Relaxed crystal structures

ZrCl3 (P-1), relaxed in r2SCAN+rVV10:
{"group": "P-1", "cell": {"a": 6.028, "b": 6.185, "c": 7.01, "alpha": 64.14, "beta": 64.93, "gamma": 60.93}, "sites": [["Zr", "2i", 0.1807, 0.1392, 0.4999], ["Cl", "2i", 0.0937, 0.4239, 0.7237], ["Cl", "2i", 0.2521, 0.9223, 0.2392], ["Cl", "2i", 0.4142, 0.7425, 0.7594]]}

ZrCl3 (R-3c), relaxed in r2SCAN+rVV10:
{"group": "R-3c", "cell": {"a": 6.268, "c": 17.541}, "sites": [["Zr", "6b", 0, 0, 0], ["Cl", "18e", 0.336, 0, 0.25]]}

ZrCl3 (Pnna), relaxed in r2SCAN+rVV10:
{"group": "Pnna", "cell": {"a": 6.069, "b": 5.953, "c": 10.62}, "sites": [["Zr", "4c", 0.25, 0, 0.0748], ["Cl", "8e", 0.589, 0.2554, 0.0879], ["Cl", "4d", 0.0846, 0.25, 0.25]]}

ZrCl3 (P3112), relaxed in r2SCAN+rVV10:
{"group": "P3_112", "cell": {"a": 6.263, "c": 8.467}, "sites": [["Zr", "3a", 0.1042, 0.8958, "1/3"], ["Cl", "3b", 0.7754, 0.2246, "5/6"], ["Cl", "3b", 0.1174, 0.8826, "5/6"], ["Cl", "3b", 0.4457, 0.5543, "5/6"]]}

ZrCl3 (Cmcm), relaxed in r2SCAN+rVV10:
{"group": "Cmcm", "cell": {"a": 3.23, "b": 11.811, "c": 10.014}, "sites": [["Zr", "4c", 0, 0.2803, 0.25], ["Cl", "4c", 0, 0.6138, 0.25], ["Cl", "8f", 0, 0.1333, 0.5815]]}

ZrCl3 (P6322), relaxed in r2SCAN+rVV10:
{"group": "P6_322", "cell": {"a": 6.253, "c": 5.84}, "sites": [["Zr", "2c", "1/3", "2/3", 0.25], ["Cl", "6g", 0.3378, 0, 0]]}

ZrCl3 (Immm), relaxed in r2SCAN+rVV10:
{"group": "Immm", "cell": {"a": 3.384, "b": 5.038, "c": 11.395}, "sites": [["Zr", "2a", 0, 0, 0], ["Cl", "2d", 0.5, 0, 0.5], ["Cl", "4j", 0.5, 0, 0.1658]]}
